Relaxed point defects in Ba8HfLu3Ta4O24 (Pm-3m)

Each is one defect in a periodic cell, named by the atoms that it adds and removes. Nearby atoms may have rearranged, and its site needn't be the most stable one. Unless it was free, the lattice is the bulk crystal's, which may come from another functional.

One O vacancy (Ba16Hf2Lu6O47Ta8, net moment 1 μB), relaxed in r2SCAN:
79
Lattice="8.3543 8.3543 0 8.3543 0 8.3543 -16.7085 -16.7085 -16.7085" pbc="T T T"
Ba -14.615 -14.628 -14.62
O -8.357 -8.374 -14.589
O -12.525 -12.531 -14.522
O -12.52 -14.521 -12.531
Ta -12.528 -12.531 -12.528
O -10.53 -12.531 -12.506
O -8.355 -10.339 -12.521
O -6.371 -8.354 -12.531
O -4.178 -4.177 -10.538
Ba -6.261 -10.435 -10.443
Ba -6.255 -6.259 -10.446
Ba -2.078 -6.244 -10.418
Ba -2.078 -2.111 -10.418
O -8.262 -12.531 -10.325
O -4.17 -8.351 -10.339
Ta -8.266 -12.531 -8.354
Lu -4.212 -12.531 -8.354
O -4.193 -10.342 -8.354
Ta -4.174 -8.354 -8.354
O -2.126 -8.378 -8.354
O -6.231 -8.329 -8.354
Hf -0.002 -8.346 -8.354
O -4.175 -6.374 -8.354
O -0.007 -6.292 -8.354
Lu -4.153 -4.177 -8.354
O -1.998 -4.177 -8.354
O -0.007 -2.063 -8.354
Hf -0.002 -0.009 -8.354
O -4.17 -8.351 -6.37
O 0.093 -4.177 -6.384
Ba -6.261 -10.435 -6.265
Ba -2.098 -10.449 -6.257
Ba -6.255 -6.259 -6.263
Ba -2.078 -6.244 -6.29
Ba -2.078 -2.111 -6.29
O -4.178 -4.177 -6.17
O -4.166 -10.542 -4.177
Lu -4.173 -8.354 -4.177
O -1.983 -8.354 -4.177
Ta -0.001 -8.354 -4.177
O -0.001 -6.37 -4.187
O -4.166 -6.167 -4.177
Ta -4.174 -4.177 -4.181
O -2.176 -4.177 -4.202
Lu 0.011 -4.177 -4.182
O 2.195 -4.177 -4.151
O -0.001 -1.985 -4.187
O 1.984 0 -4.177
O 4.184 4.177 -2.186
O -0.002 -8.335 -2.12
Ba -2.098 -6.259 -2.098
Ba 2.099 -2.095 -2.092
O -0.002 -0.019 -2.12
Ba 2.093 2.081 -2.089
O -0.01 -4.177 -1.987
O 4.185 -0.003 -1.984
O 1.975 -4.177 0
O 4.18 -1.981 0
O 2.124 -0.025 0
Ta 4.18 0 0
O 6.228 0.024 0
O 4.162 1.988 0
O 8.348 2.133 0
O 6.353 4.177 0
Ta 8.348 4.177 0
O 8.348 6.222 0
O 4.185 -0.003 1.984
O 8.344 4.177 1.987
Ba 2.099 -2.095 2.092
O 8.352 0.019 2.12
Ba 6.256 2.095 2.098
O 4.189 -2.188 4.177
Lu 4.181 0 4.177
O 6.372 0 4.177
Ta 8.353 0 4.177
O 8.354 1.985 4.187
Lu 8.365 4.177 4.182
O 10.549 4.177 4.151
Ba 6.256 -2.095 6.257
